Relaxed point defects in SrZnAs2 (P21/m)

Each is one defect in a periodic cell, named by the atoms that it adds and removes. Nearby atoms may have rearranged, and its site needn't be the most stable one. Unless it was free, the lattice is the bulk crystal's, which may come from another functional.

Sr in place of one As atom (As31Sr17Zn16, charge +1), loosely relaxed in r2SCAN+rVV10:
64
Lattice="-11.6216 0 0.0077 -5.5179 0 10.9164 -5.8108 11.5868 0.0038" pbc="T T T"
As -7.008 5.627 0.045
Sr -10.208 11.408 0.009
As -12.772 3.088 0.053
As -6.893 3.101 0.053
As -12.832 5.612 0.056
As -12.958 8.944 0.065
Sr -14.45 7.232 2.322
Sr -8.552 7.268 2.313
Sr -8.569 1.499 2.359
Sr -2.602 1.647 2.488
Sr -11.416 4.372 2.534
Sr -5.622 4.365 2.517
Sr -17.3 10.163 2.488
Sr -11.709 10.019 2.731
As -8.579 10.174 3.845
As -5.655 1.434 3.876
As -8.543 4.342 3.921
As -14.364 4.389 3.925
As -11.472 7.21 3.924
As -5.674 7.267 3.935
As -11.441 1.463 3.971
As -14.448 10.136 3.981
Zn -4.193 0.015 5.391
Zn -12.962 8.614 5.445
Zn -9.973 8.668 5.409
Zn -7.135 8.716 5.447
Zn -10.038 0.011 5.523
Zn -7.139 0.036 5.462
Zn -15.824 2.906 5.455
Zn -12.936 2.925 5.47
Zn -9.975 2.901 5.494
Zn -7.122 2.885 5.462
Zn -15.854 5.779 5.46
Zn -12.921 5.778 5.47
Zn -9.982 5.783 5.455
Zn -7.115 5.794 5.459
Zn -15.868 8.673 5.505
Zn -18.743 11.581 5.476
As -11.439 10.116 6.904
As -14.404 1.448 6.985
As -17.285 4.323 6.994
As -11.461 4.358 6.99
As -14.394 7.172 7.008
As -8.566 7.246 6.984
As -8.581 1.414 7.074
As -17.285 10.155 7.067
Sr -11.584 1.581 8.347
Sr -14.149 9.929 8.284
Sr -5.66 1.433 8.391
Sr -17.34 7.244 8.392
Sr -11.44 7.209 8.383
Sr -20.226 10.123 8.544
Sr -8.539 4.349 8.611
Sr -14.347 4.355 8.644
As -10.131 8.523 10.847
As -15.898 0.169 10.902
As -15.844 2.684 10.879
As -9.968 2.77 10.894
As -10.095 6 10.876
As -15.932 6.068 10.888
As -15.975 8.548 10.891
As -12.583 8.911 10.902
As -18.671 11.429 10.924
As -12.747 11.432 10.886

Sr in place of one As atom (As31Sr17Zn16, charge +3), loosely relaxed in r2SCAN+rVV10:
64
Lattice="-11.6216 0 0.0077 -5.5179 0 10.9164 -5.8108 11.5868 0.0038" pbc="T T T"
As -6.978 8.931 0.009
As -12.785 11.356 0.008
As -10.405 2.695 0.084
As -12.875 3.1 0.077
As -6.995 3.085 0.087
As -12.87 5.601 0.078
As -6.985 5.611 0.083
As -10.427 5.977 0.075
As -12.848 8.882 0.068
As -7.012 11.404 0.065
Sr -8.733 4.364 2.223
Sr -8.548 1.038 2.348
Sr -8.565 7.694 2.346
Sr -2.766 1.4 2.384
Sr -14.393 7.284 2.395
Sr -5.315 4.336 2.513
Sr -11.887 4.349 2.644
Sr -17.28 10.146 2.581
Sr -11.465 10.138 2.574
As -11.376 1.514 3.943
As -5.739 1.511 3.916
As -11.365 7.172 3.917
As -5.765 7.175 3.914
As -14.369 10.028 3.999
As -8.558 10.259 4.004
As -14.406 4.351 4.102
Zn -7.238 3.007 5.347
Zn -9.908 2.999 5.409
Zn -9.915 5.694 5.4
Zn -7.242 5.684 5.382
Zn -12.905 0.049 5.543
Zn -10.007 0 5.494
Zn -7.116 0.006 5.485
Zn -4.241 0.047 5.518
Zn -12.913 2.861 5.547
Zn -4.272 2.866 5.543
Zn -15.899 5.826 5.542
Zn -12.896 5.835 5.538
Zn -15.856 8.644 5.529
Zn -12.9 8.646 5.523
Zn -10.007 8.687 5.495
Zn -7.125 8.68 5.486
As -8.555 1.49 6.957
As -11.42 4.347 6.981
As -5.756 4.345 6.978
As -8.577 7.198 6.967
As -17.286 10.132 7.011
As -11.47 10.136 7.007
As -14.397 1.47 7.073
As -14.388 7.219 7.058
Sr -11.439 1.433 8.386
Sr -5.697 1.466 8.413
Sr -17.318 7.213 8.412
Sr -11.449 7.241 8.389
Sr -14.386 4.336 8.626
Sr -8.571 4.339 8.586
Sr -20.166 10.142 8.588
Sr -14.353 10.116 8.598
As -15.918 0.212 10.896
As -10.063 0.162 10.909
As -10.06 2.645 10.897
As -10.069 6.025 10.903
As -15.928 8.458 10.888
As -10.053 8.509 10.902

Sr in place of one As atom (As31Sr17Zn16, charge -1), loosely relaxed in r2SCAN+rVV10:
64
Lattice="-11.6216 0 0.0077 -5.5179 0 10.9164 -5.8108 11.5868 0.0038" pbc="T T T"
As -13.003 3.095 0.038
As -13.058 5.588 0.031
As -6.996 8.899 0.012
As -12.803 11.392 0.022
As -10.345 2.729 0.126
As -7.042 3.126 0.111
As -7.065 5.622 0.095
As -10.359 5.944 0.143
As -12.855 8.903 0.074
As -7.033 11.406 0.051
Sr -8.729 4.376 2.26
Sr -8.549 1.108 2.367
Sr -2.775 1.403 2.391
Sr -14.387 7.304 2.397
Sr -8.522 7.606 2.374
Sr -5.346 4.379 2.51
Sr -17.263 10.156 2.545
Sr -11.9 4.338 2.586
Sr -11.449 10.151 2.553
As -11.526 1.418 3.95
As -5.654 1.488 3.916
As -11.474 7.205 3.919
As -17.231 7.299 3.925
As -14.347 10.111 3.985
As -8.588 10.192 3.993
As -14.416 4.352 4.123
Zn -9.991 3.111 5.146
Zn -7.193 5.585 5.083
Zn -7.161 3.116 5.218
Zn -10.019 5.56 5.253
Zn -12.935 0.002 5.538
Zn -10.042 0.028 5.48
Zn -7.09 0.046 5.472
Zn -4.228 0.026 5.524
Zn -10.032 8.644 5.48
Zn -7.1 8.643 5.474
Zn -15.814 8.696 5.522
Zn -12.913 8.664 5.512
Zn -15.875 2.868 5.592
Zn -12.916 2.858 5.592
Zn -15.905 5.84 5.579
Zn -12.909 5.813 5.589
As -8.571 1.561 6.829
As -8.576 7.091 6.817
As -17.296 4.345 7.047
As -17.293 10.118 7.042
As -11.47 10.13 7.024
As -14.399 1.418 7.101
As -11.533 4.324 7.095
As -14.385 7.263 7.084
Sr -11.43 1.483 8.43
Sr -5.701 1.495 8.45
Sr -11.439 7.185 8.428
Sr -8.575 4.333 8.478
Sr -17.322 7.167 8.467
Sr -20.162 10.129 8.613
Sr -14.359 10.127 8.613
Sr -14.393 4.348 8.689
As -15.876 0.241 10.912
As -10.005 0.214 10.905
As -9.947 2.716 10.908
As -9.921 5.951 10.909
As -15.885 8.418 10.919
As -10.017 8.456 10.883

Sr in place of one As atom (As31Sr17Zn16, charge -3), relaxed in r2SCAN+rVV10:
64
Lattice="-11.6216 0 0.0077 -5.5179 0 10.9164 -5.8108 11.5868 0.0038" pbc="T T T"
As -10.357 0.238 0.015
As -4.474 0.207 0.012
As -13.072 5.603 0.037
As -4.378 5.945 0.012
As -10.37 8.43 0.017
As -12.791 11.389 0.043
As -10.357 2.73 0.118
As -13.004 3.107 0.061
As -7.009 3.126 0.077
As -7.062 5.618 0.077
As -10.336 5.961 0.134
As -12.864 8.894 0.092
As -7.008 8.872 0.054
As -7.029 11.385 0.079
Sr -8.71 4.351 2.226
Sr -8.548 1.143 2.41
Sr -2.758 1.389 2.422
Sr -14.397 7.328 2.435
Sr -8.565 7.566 2.435
Sr -5.353 4.357 2.529
Sr -11.878 4.382 2.613
Sr -11.454 10.146 2.584
Sr -17.274 10.151 2.59
As -5.573 1.404 3.939
As -17.207 7.305 3.945
As -11.556 1.414 3.969
As -11.576 7.308 3.976
As -8.569 10.14 4.036
As -14.38 10.168 4.028
As -14.411 4.354 4.133
Zn -7.321 3.068 4.947
Zn -7.326 5.616 4.937
Zn -9.857 3.084 5.01
Zn -9.86 5.63 4.992
Zn -10.047 0.067 5.54
Zn -7.093 0.091 5.524
Zn -18.725 8.602 5.543
Zn -15.823 8.701 5.547
Zn -12.958 8.713 5.547
Zn -10.019 11.581 5.549
Zn -12.901 2.862 5.603
Zn -4.272 2.855 5.589
Zn -15.926 5.829 5.589
Zn -12.883 5.823 5.611
Zn -10.037 8.616 5.553
Zn -18.743 11.575 5.559
As -8.57 1.463 6.979
As -11.469 4.327 7.026
As -5.728 4.325 6.968
As -8.571 7.181 6.967
As -14.386 1.411 7.126
As -14.395 7.254 7.116
As -17.292 10.113 7.071
As -11.476 10.137 7.065
Sr -11.404 1.478 8.423
Sr -5.71 1.499 8.45
Sr -8.563 4.334 8.428
Sr -11.413 7.178 8.434
Sr -17.328 7.159 8.474
Sr -20.165 10.109 8.622
Sr -14.35 10.133 8.623
Sr -14.389 4.342 8.66
As -9.924 2.718 10.913
As -10.016 8.457 10.915

Sr in place of one As atom (As31Sr17Zn16, charge +2, atomic moments summing to 0.4 μB), relaxed in r2SCAN+rVV10:
64
Lattice="-11.6216 0 0.0077 -5.5179 0 10.9164 -5.8108 11.5868 0.0038" pbc="T T T"
As -6.977 8.924 0.017
As -12.793 11.374 0.028
As -10.412 2.686 0.094
As -12.882 3.099 0.077
As -6.997 3.096 0.098
As -12.876 5.597 0.095
As -6.979 5.62 0.082
As -10.431 5.975 0.082
As -12.838 8.894 0.077
As -7.015 11.403 0.067
Sr -8.722 4.394 2.261
Sr -8.582 1.068 2.403
Sr -2.772 1.394 2.407
Sr -14.387 7.3 2.414
Sr -8.54 7.657 2.396
Sr -5.338 4.377 2.555
Sr -11.472 10.142 2.588
Sr -17.27 10.151 2.589
Sr -11.875 4.302 2.674
As -5.722 1.519 3.922
As -11.378 7.159 3.917
As -5.667 7.264 3.924
As -11.477 1.423 3.958
As -14.343 10.057 4.007
As -8.59 10.227 4.014
As -14.408 4.349 4.108
Zn -9.885 3.001 5.235
Zn -7.263 5.677 5.209
Zn -7.263 3.024 5.3
Zn -9.889 5.673 5.359
Zn -12.927 0.018 5.547
Zn -10.023 0 5.508
Zn -7.112 0.026 5.489
Zn -4.242 0.049 5.529
Zn -12.892 5.824 5.548
Zn -12.899 8.646 5.526
Zn -18.735 8.67 5.505
Zn -15.837 8.67 5.529
Zn -10.015 8.664 5.501
Zn -12.918 2.844 5.558
Zn -4.272 2.875 5.561
Zn -15.9 5.838 5.55
As -8.574 1.492 6.94
As -8.563 7.185 6.949
As -11.407 4.323 6.953
As -5.772 4.363 6.95
As -17.29 10.125 7.036
As -11.471 10.136 7.012
As -14.407 1.462 7.094
As -14.377 7.226 7.07
Sr -11.43 1.443 8.381
Sr -5.706 1.472 8.405
Sr -17.32 7.21 8.411
Sr -11.435 7.23 8.376
Sr -14.381 4.342 8.615
Sr -8.565 4.337 8.551
Sr -20.156 10.137 8.584
Sr -14.354 10.125 8.589
As -15.916 0.205 10.897
As -10.066 0.169 10.915
As -10.063 2.655 10.914
As -10.06 6.02 10.901
As -15.914 8.457 10.901
As -10.047 8.506 10.895

Sr in place of one As atom (As31Sr17Zn16, charge -2, atomic moments summing to 0.5 μB), relaxed in r2SCAN+rVV10:
64
Lattice="-11.6216 0 0.0077 -5.5179 0 10.9164 -5.8108 11.5868 0.0038" pbc="T T T"
As -10.355 0.239 0.008
As -13.004 3.101 0.045
As -13.066 5.594 0.034
As -10.366 8.422 0.01
As -7.003 8.884 0.034
As -12.796 11.391 0.03
As -10.35 2.729 0.12
As -7.026 3.124 0.083
As -7.065 5.619 0.083
As -10.349 5.95 0.135
As -12.858 8.898 0.081
As -7.029 11.395 0.062
Sr -8.719 4.366 2.24
Sr -8.547 1.126 2.391
Sr -2.765 1.395 2.398
Sr -14.39 7.317 2.408
Sr -8.541 7.584 2.411
Sr -5.359 4.374 2.516
Sr -11.889 4.356 2.596
Sr -17.268 10.152 2.562
Sr -11.451 10.15 2.561
As -5.612 1.445 3.921
As -17.215 7.31 3.933
As -11.522 7.255 3.944
As -11.544 1.41 3.959
As -14.356 10.138 4.003
As -8.58 10.168 4.011
As -14.412 4.353 4.121
Zn -7.286 5.609 4.989
Zn -9.908 3.091 5.061
Zn -7.262 3.091 5.071
Zn -9.925 5.594 5.127
Zn -10.041 0.042 5.508
Zn -4.217 0.014 5.532
Zn -7.084 0.064 5.495
Zn -18.723 8.626 5.511
Zn -10.036 8.637 5.515
Zn -15.817 8.7 5.532
Zn -12.933 8.683 5.527
Zn -12.905 2.861 5.592
Zn -4.266 2.863 5.58
Zn -15.922 5.835 5.576
Zn -12.896 5.817 5.594
Zn -18.745 11.582 5.551
As -8.568 1.512 6.896
As -8.578 7.141 6.891
As -11.492 4.328 7.047
As -5.722 4.333 6.979
As -11.474 10.135 7.045
As -14.395 1.42 7.111
As -14.392 7.255 7.096
As -17.293 10.116 7.057
Sr -11.417 1.482 8.422
Sr -11.431 7.181 8.43
Sr -5.704 1.499 8.45
Sr -8.573 4.335 8.456
Sr -17.325 7.162 8.467
Sr -20.163 10.122 8.619
Sr -14.358 10.126 8.619
Sr -14.39 4.346 8.67
As -10 0.214 10.912
As -9.935 2.72 10.911
As -9.909 5.949 10.917
As -10.018 8.456 10.899

Zn in place of one Sr atom (As32Sr15Zn17, charge +2), loosely relaxed in r2SCAN+rVV10:
64
Lattice="-11.6216 0 0.0077 -5.5179 0 10.9164 -5.8108 11.5868 0.0038" pbc="T T T"
As -4.629 0.186 0.011
As -4.658 2.659 0.021
As -7.118 3.089 0.016
As -7.102 5.594 0.024
As -4.655 6.014 0.025
As -10.424 8.426 0.009
As -4.598 8.489 0.006
As -12.863 8.867 0.065
As -7.041 8.949 0.064
As -12.858 11.348 0.066
As -7.03 11.432 0.069
As -12.829 3.161 0.159
As -12.823 5.561 0.159
Zn -9.182 4.327 1.45
Sr -2.75 1.503 2.438
Sr -14.367 7.186 2.449
Sr -8.61 1.32 2.5
Sr -8.61 7.373 2.476
Sr -5.66 4.344 2.604
Sr -17.299 10.139 2.622
Sr -11.494 10.135 2.622
As -11.501 1.439 3.92
As -14.413 4.341 3.934
As -8.623 4.335 3.896
As -11.499 7.236 3.919
As -5.69 1.429 3.956
As -5.688 7.244 3.951
As -14.407 10.099 3.965
As -8.595 10.163 3.952
Zn -12.944 2.918 5.405
Zn -10.119 2.907 5.393
Zn -7.145 2.874 5.449
Zn -12.944 5.774 5.408
Zn -10.105 5.785 5.4
Zn -7.15 5.816 5.445
Zn -12.941 0.026 5.471
Zn -4.226 0.002 5.504
Zn -15.849 2.925 5.474
Zn -15.844 5.764 5.481
Zn -15.854 8.681 5.509
Zn -12.93 8.66 5.481
Zn -10.083 8.693 5.465
Zn -7.173 8.706 5.486
Zn -15.892 11.577 5.478
Zn -12.985 11.565 5.496
As -14.414 1.464 7.02
As -8.634 1.48 6.985
As -11.504 4.351 6.989
As -5.755 4.352 7.008
As -14.415 7.239 7.026
As -8.628 7.22 6.984
As -17.331 10.13 7.037
As -11.514 10.153 7.039
Sr -5.735 1.437 8.311
Sr -17.352 7.248 8.321
Sr -11.519 1.431 8.353
Sr -14.386 4.343 8.44
Sr -11.515 7.252 8.363
Sr -8.628 4.339 8.57
Sr -20.217 10.139 8.553
Sr -14.404 10.135 8.565
As -15.938 0.257 10.922
As -15.985 2.706 10.85
As -15.983 5.972 10.851

Zn in place of one Sr atom (As32Sr15Zn17, charge -2), relaxed in r2SCAN+rVV10:
64
Lattice="-11.6216 0 0.0077 -5.5179 0 10.9164 -5.8108 11.5868 0.0038" pbc="T T T"
As -10.337 0.144 0.04
As -4.497 0.284 0.011
As -10.338 8.509 0.042
As -7.044 8.809 0.094
As -12.823 8.928 0.109
As -7.014 11.358 0.094
As -12.785 11.467 0.085
Zn -11.366 4.323 0.764
Sr -8.601 1.493 2.438
Sr -2.717 1.506 2.412
Sr -14.341 7.201 2.402
Sr -5.706 4.368 2.462
Sr -8.61 7.211 2.457
Sr -17.262 10.122 2.574
Sr -11.446 10.177 2.58
As -11.475 1.443 3.937
As -14.405 4.354 3.93
As -8.565 4.353 3.948
As -11.478 7.262 3.938
As -14.368 10.143 3.949
As -5.653 1.467 3.964
As -5.659 7.245 3.956
As -8.56 10.152 3.954
Zn -12.939 2.902 5.4
Zn -10.049 2.908 5.41
Zn -12.931 5.79 5.404
Zn -10.058 5.785 5.405
Zn -12.904 0.002 5.504
Zn -7.117 0.002 5.5
Zn -4.199 0.002 5.507
Zn -15.828 2.925 5.5
Zn -7.124 2.914 5.481
Zn -15.846 5.77 5.485
Zn -7.115 5.78 5.489
Zn -18.75 8.688 5.501
Zn -15.814 8.69 5.512
Zn -12.916 8.691 5.491
Zn -10.038 8.701 5.496
Zn -15.856 11.572 5.489
As -14.38 1.432 7.035
As -8.59 1.428 7.007
As -11.51 4.341 6.968
As -14.391 7.244 7.025
As -8.586 7.249 7.013
As -17.294 4.337 7.068
As -17.288 10.109 7.064
As -11.479 10.154 7.062
Sr -11.471 1.478 8.433
Sr -14.346 4.339 8.431
Sr -8.661 4.333 8.368
Sr -11.486 7.201 8.433
Sr -5.696 1.484 8.504
Sr -17.317 7.173 8.52
Sr -14.356 10.135 8.632
Sr -20.162 10.121 8.652
As -15.457 2.57 10.832
As -7.318 3.108 10.839
As -18.956 5.59 10.831
As -15.464 6.064 10.836
As -9.999 2.803 10.908
As -12.754 3.132 10.912
As -12.762 5.646 10.904
As -9.982 5.896 10.912
As -10.07 8.409 10.912

Zn in place of one Sr atom (As32Sr15Zn17, charge -4), loosely relaxed in r2SCAN+rVV10:
64
Lattice="-11.6216 0 0.0077 -5.5179 0 10.9164 -5.8108 11.5868 0.0038" pbc="T T T"
As -13.079 2.994 0.017
As -9.976 5.67 0.049
As -7.394 5.656 0.024
As -7.465 8.837 0.049
As -13.274 8.889 0.044
As -7.188 11.463 0.013
As -13.287 5.53 0.055
As -4.159 5.801 0.076
As -15.823 8.68 0.06
As -9.935 8.881 0.074
Zn -8.841 1.491 0.532
Sr -2.826 1.441 2.347
Sr -5.737 4.33 2.432
Sr -11.497 4.326 2.477
Sr -14.408 7.24 2.48
Sr -8.629 7.247 2.458
Sr -17.302 10.15 2.469
Sr -11.565 10.187 2.471
As -11.495 1.448 3.935
As -8.567 4.363 3.939
As -5.667 7.246 3.947
As -5.644 1.463 3.97
As -14.394 4.346 3.976
As -11.478 7.253 3.951
As -14.387 10.137 3.96
As -8.575 10.152 3.975
Zn -10.01 0.014 5.43
Zn -7.118 0.009 5.442
Zn -9.988 2.877 5.411
Zn -7.124 2.908 5.432
Zn -12.912 0.018 5.505
Zn -4.201 0.032 5.502
Zn -15.816 2.877 5.528
Zn -12.926 2.87 5.476
Zn -15.845 5.811 5.516
Zn -12.908 5.798 5.506
Zn -9.983 5.807 5.483
Zn -7.121 5.793 5.504
Zn -18.715 8.683 5.511
Zn -15.793 8.673 5.512
Zn -12.941 8.687 5.495
Zn -10.007 8.673 5.516
As -8.55 1.449 6.996
As -11.438 4.345 7
As -17.274 4.361 7.045
As -17.248 10.116 7.036
As -11.457 10.115 7.025
As -14.344 1.441 7.091
As -14.352 7.226 7.071
As -8.536 7.247 7.069
Sr -14.288 4.332 8.444
Sr -11.379 1.444 8.49
Sr -5.638 1.458 8.501
Sr -8.541 4.306 8.486
Sr -20.133 10.138 8.459
Sr -14.305 10.185 8.483
Sr -11.392 7.237 8.709
Sr -17.178 7.235 8.813
As -15.973 3.233 10.803
As -21.797 11.32 10.825
As -9.947 0.031 10.911
As -9.928 2.859 10.905
As -12.553 3.131 10.894
As -18.397 11.355 10.9

Zn in place of one Sr atom (As32Sr15Zn17, charge +1, atomic moments summing to 0.4 μB), loosely relaxed in r2SCAN+rVV10:
64
Lattice="-11.6216 0 0.0077 -5.5179 0 10.9164 -5.8108 11.5868 0.0038" pbc="T T T"
As -10.422 0.243 0.009
As -4.614 0.189 0.006
As -4.645 2.669 0.014
As -7.115 3.095 0.032
As -7.101 5.602 0.038
As -4.644 6.003 0.018
As -10.407 8.445 0.009
As -12.847 3.149 0.146
As -12.828 5.563 0.137
As -12.864 8.869 0.071
As -7.046 8.937 0.066
As -12.853 11.361 0.068
As -7.045 11.426 0.071
Zn -9.247 4.328 1.45
Sr -2.749 1.507 2.404
Sr -14.363 7.187 2.412
Sr -8.613 7.364 2.448
Sr -8.614 1.321 2.466
Sr -5.668 4.347 2.585
Sr -17.304 10.144 2.598
Sr -11.497 10.137 2.597
As -11.502 1.448 3.92
As -14.416 4.348 3.935
As -8.628 4.342 3.89
As -11.5 7.245 3.921
As -5.688 7.252 3.948
As -8.596 10.171 3.949
As -5.69 1.437 3.953
As -14.409 10.104 3.961
Zn -12.949 2.917 5.408
Zn -10.111 2.905 5.401
Zn -7.151 2.875 5.446
Zn -12.943 5.776 5.412
Zn -10.108 5.783 5.399
Zn -7.145 5.813 5.446
Zn -12.937 0.026 5.476
Zn -4.231 0.002 5.501
Zn -15.847 2.923 5.481
Zn -15.849 5.766 5.48
Zn -15.852 8.679 5.512
Zn -12.935 8.663 5.484
Zn -10.078 8.695 5.47
Zn -7.175 8.706 5.482
Zn -15.895 11.576 5.474
Zn -12.98 11.564 5.497
As -14.412 1.454 7.026
As -8.63 1.469 6.986
As -11.501 4.344 6.992
As -5.752 4.343 7.009
As -14.414 7.232 7.03
As -8.626 7.211 6.984
As -17.329 10.124 7.039
As -11.511 10.147 7.043
Sr -5.737 1.433 8.339
Sr -17.352 7.248 8.348
Sr -11.51 1.432 8.377
Sr -11.51 7.246 8.384
Sr -14.377 4.343 8.475
Sr -8.613 4.34 8.598
Sr -20.208 10.14 8.589
Sr -14.396 10.133 8.588
As -15.985 2.704 10.831
As -15.977 5.982 10.836
As -10.115 8.483 10.915

Zn in place of one Sr atom (As32Sr15Zn17, charge -1, atomic moments summing to 0.5 μB), relaxed in r2SCAN+rVV10:
64
Lattice="-11.6216 0 0.0077 -5.5179 0 10.9164 -5.8108 11.5868 0.0038" pbc="T T T"
As -10.284 0.188 0.039
As -4.466 0.233 0.01
As -4.402 2.725 0.008
As -4.396 5.948 0.016
As -10.285 8.513 0.034
As -12.765 8.898 0.109
As -6.969 8.859 0.104
As -12.755 11.447 0.102
As -6.954 11.413 0.094
Zn -11.453 4.387 1.005
Sr -2.713 1.484 2.447
Sr -5.728 4.347 2.407
Sr -14.322 7.218 2.436
Sr -8.615 1.471 2.482
Sr -8.606 7.237 2.478
Sr -17.243 10.133 2.595
Sr -11.431 10.166 2.597
As -11.471 1.446 3.941
As -14.4 4.35 3.918
As -8.569 4.353 3.938
As -5.656 7.239 3.947
As -11.465 7.25 3.931
As -5.656 1.463 3.956
As -14.355 10.138 3.955
As -8.548 10.15 3.956
Zn -12.939 2.904 5.402
Zn -10.051 2.912 5.41
Zn -12.924 5.784 5.398
Zn -10.057 5.781 5.406
Zn -12.896 0.001 5.506
Zn -4.193 -0.001 5.5
Zn -15.836 2.924 5.477
Zn -7.128 2.913 5.47
Zn -15.846 5.767 5.467
Zn -7.119 5.781 5.48
Zn -18.741 8.686 5.503
Zn -15.807 8.686 5.505
Zn -12.898 8.683 5.49
Zn -10.029 8.695 5.495
Zn -15.849 11.572 5.493
Zn -12.92 11.585 5.505
As -14.381 1.433 7.025
As -8.587 1.426 7.005
As -11.511 4.338 6.973
As -14.381 7.242 7.014
As -8.585 7.248 7.013
As -17.303 4.339 7.056
As -17.275 10.111 7.061
As -11.465 10.147 7.058
Sr -8.665 4.33 8.336
Sr -11.476 1.475 8.449
Sr -14.382 4.338 8.362
Sr -5.683 1.48 8.46
Sr -17.306 7.194 8.476
Sr -11.483 7.194 8.457
Sr -20.134 10.129 8.633
Sr -14.329 10.134 8.618
As -15.56 2.652 10.85
As -7.371 3.056 10.813
As -18.973 5.608 10.798
As -15.524 6.043 10.838
As -12.996 3.085 10.886
As -12.964 5.612 10.878
As -10.007 8.46 10.915

Zn in place of one Sr atom (As32Sr15Zn17, charge -3, atomic moments summing to 0.5 μB), relaxed in r2SCAN+rVV10:
64
Lattice="-11.6216 0 0.0077 -5.5179 0 10.9164 -5.8108 11.5868 0.0038" pbc="T T T"
As -12.982 3.009 0.009
As -13.294 5.536 0.04
As -7.477 5.684 0.038
As -13.252 8.84 0.044
As -7.448 8.917 0.049
As -4.161 5.6 0.064
As -9.968 5.701 0.052
As -15.765 8.774 0.059
As -9.956 8.926 0.063
Zn -8.772 1.44 0.602
Sr -2.846 1.452 2.312
Sr -11.487 4.334 2.504
Sr -5.776 4.336 2.501
Sr -14.436 7.226 2.471
Sr -8.632 7.281 2.473
Sr -17.308 10.165 2.501
Sr -11.59 10.176 2.507
As -11.503 1.456 3.934
As -11.485 7.253 3.948
As -5.677 7.25 3.948
As -5.649 1.461 3.967
As -14.394 4.346 3.97
As -8.581 4.372 3.952
As -14.396 10.135 3.957
As -8.582 10.163 3.975
Zn -10.015 0.022 5.42
Zn -7.121 0.005 5.436
Zn -10 2.878 5.42
Zn -7.132 2.9 5.426
Zn -12.914 0.026 5.503
Zn -4.2 0.035 5.504
Zn -15.808 2.869 5.518
Zn -12.927 2.876 5.481
Zn -15.84 5.813 5.51
Zn -12.908 5.797 5.508
Zn -9.993 5.815 5.493
Zn -7.127 5.801 5.508
Zn -18.724 8.689 5.51
Zn -15.794 8.671 5.509
Zn -12.942 8.685 5.494
Zn -10.009 8.671 5.513
As -8.55 1.443 6.994
As -11.441 4.35 7.011
As -17.265 4.355 7.031
As -17.246 10.117 7.028
As -11.452 10.111 7.022
As -14.339 1.444 7.094
As -14.347 7.225 7.07
As -8.538 7.247 7.073
Sr -14.294 4.34 8.427
Sr -8.511 4.29 8.435
Sr -20.114 10.139 8.437
Sr -14.301 10.176 8.438
Sr -11.373 1.441 8.495
Sr -5.624 1.441 8.474
Sr -11.374 7.243 8.747
Sr -17.186 7.239 8.766
As -15.952 3.211 10.82
As -21.793 11.3 10.846
As -9.981 2.976 10.912
As -12.541 3.16 10.901
As -18.372 11.299 10.883
As -15.783 11.506 10.911
As -12.729 11.465 10.918

Zn in place of one As atom (As31Sr16Zn17, charge +1), loosely relaxed in r2SCAN+rVV10:
64
Lattice="-11.6216 0 0.0077 -5.5179 0 10.9164 -5.8108 11.5868 0.0038" pbc="T T T"
Zn -4.383 0.403 0.018
As -6.857 3.058 0.03
As -7.16 8.832 0.032
As -12.815 3.115 0.074
As -12.816 5.604 0.057
As -6.996 5.566 0.062
As -12.859 8.899 0.067
As -7.436 11.331 0.057
Sr -8.518 1.414 2.241
Sr -14.413 7.245 2.327
Sr -8.584 7.209 2.357
Sr -2.651 1.564 2.535
Sr -5.606 4.348 2.544
Sr -11.424 4.356 2.548
Sr -17.34 10.125 2.538
Sr -11.482 10.054 2.628
As -11.439 1.446 3.945
As -5.632 1.429 3.92
As -8.536 4.32 3.9
As -14.35 4.367 3.942
As -11.459 7.221 3.945
As -5.666 7.233 3.924
As -14.393 10.133 3.895
As -8.569 10.134 3.925
Zn -7.112 2.878 5.444
Zn -12.957 8.665 5.448
Zn -12.946 11.583 5.444
Zn -15.806 2.896 5.487
Zn -12.918 2.9 5.481
Zn -9.976 2.897 5.458
Zn -15.834 5.782 5.469
Zn -12.918 5.792 5.479
Zn -9.98 5.776 5.461
Zn -7.123 5.787 5.455
Zn -15.838 8.676 5.453
Zn -10.002 8.676 5.482
Zn -7.135 8.679 5.464
Zn -18.74 11.577 5.485
Zn -15.827 11.565 5.457
Zn -10.012 11.571 5.475
As -14.385 1.434 7.028
As -8.58 1.42 7.009
As -17.288 4.33 6.996
As -11.457 4.346 6.993
As -14.394 7.21 7.002
As -8.573 7.239 7.018
As -17.293 10.125 7.004
As -11.496 10.124 6.983
Sr -11.483 1.51 8.315
Sr -5.72 1.447 8.358
Sr -17.305 7.221 8.379
Sr -11.49 7.22 8.377
Sr -14.372 10.005 8.432
Sr -14.344 4.319 8.62
Sr -8.522 4.384 8.564
Sr -20.215 10.148 8.644
As -16.172 0.207 10.891
As -15.899 2.642 10.86
As -9.89 2.79 10.883
As -15.894 5.999 10.878
As -10.107 6.029 10.875
As -15.946 8.504 10.87
As -10.202 8.532 10.868
As -18.06 11.314 10.901
